Relaxed structures: In0.5Ga0.5As/InAs0.625P0.375 on InP(001)

Each layer is strained to the substrate's lattice, and an alloy is one quasirandom cell.

A superlattice of the two layers (As41Ga12In36P7), relaxed in r2SCAN:
96
Lattice="8.3226 0 0 0 8.3226 0 0 0 35.9861" pbc="T T T"
Ga 4.174 4.221 0.661
Ga 8.302 4.187 0.685
Ga 4.176 8.257 0.688
In 8.299 8.307 0.75
As 2.085 4.172 1.989
As 6.229 4.248 2.068
As 2.203 8.317 2.122
As 6.112 8.224 2.199
In 2.138 2.127 3.614
In 6.192 2.116 3.615
In 2.114 6.2 3.629
Ga 6.195 6.193 3.585
As 8.2 6.236 4.997
As 0.004 2.073 5.108
As 4.275 6.132 5.123
As 4.166 2.189 5.254
Ga 4.207 4.202 6.639
In 8.285 4.191 6.62
In 4.201 8.283 6.638
In 8.276 8.279 6.626
As 2.187 4.266 8.029
As 6.141 4.163 8.147
As 2.076 8.211 8.148
As 6.24 0.005 8.267
In 2.118 2.115 9.542
Ga 2.122 6.198 9.532
Ga 6.21 6.208 9.547
Ga 6.202 2.121 9.564
As 0.004 6.128 10.834
As 8.218 2.197 10.944
As 4.167 6.235 10.956
As 4.265 2.081 11.066
Ga 8.284 4.203 12.349
In 8.29 8.287 12.321
Ga 4.195 4.194 12.374
Ga 4.204 8.284 12.372
As 2.171 0.003 13.725
As 2.072 4.164 13.655
As 6.246 4.271 13.782
As 6.162 8.215 13.85
In 2.094 2.103 15.264
In 6.234 2.099 15.274
In 2.097 6.226 15.26
Ga 6.223 6.227 15.288
As 4.253 6.223 16.75
As 8.23 6.247 16.712
As 0.005 2.074 16.824
As 4.16 2.096 16.839
In 8.305 4.196 18.337
In 4.18 8.298 18.349
In 4.18 4.184 18.374
In 8.305 8.285 18.359
As 2.074 4.194 19.9
As 6.25 4.175 19.939
As 2.086 8.288 19.913
As 6.237 8.307 19.952
In 2.079 2.089 21.442
In 6.245 2.089 21.489
In 2.116 6.232 21.525
In 6.208 6.232 21.534
As 0.013 2.107 23.042
As 4.149 2.103 23.036
P 4.159 6.216 23.037
As 0.003 6.22 23.057
In 4.159 8.275 24.515
In 0.004 0.006 24.574
In 4.159 4.206 24.603
In 0.003 4.161 24.661
P 2.098 4.179 26.111
P 6.225 4.178 26.108
As 2.099 8.309 26.109
As 6.225 8.31 26.104
In 2.124 2.123 27.603
In 6.199 2.123 27.603
In 2.08 6.204 27.651
In 6.243 6.204 27.651
As 0.001 2.093 29.131
P 4.161 2.088 29.114
P 0.002 6.227 29.127
P 4.159 6.238 29.117
In 4.156 0.003 30.585
In 4.156 4.161 30.58
In 0.004 8.274 30.64
In 0.005 4.208 30.668
As 2.117 4.168 32.192
As 6.205 4.179 32.174
As 2.099 8.318 32.2
As 6.222 8.308 32.183
In 6.218 2.091 33.719
In 2.104 2.09 33.765
In 2.156 6.235 33.774
In 6.167 6.235 33.767
As 8.319 6.164 35.242
As 8.3 2.167 35.285
P 4.164 6.248 35.344
As 4.184 2.07 35.363
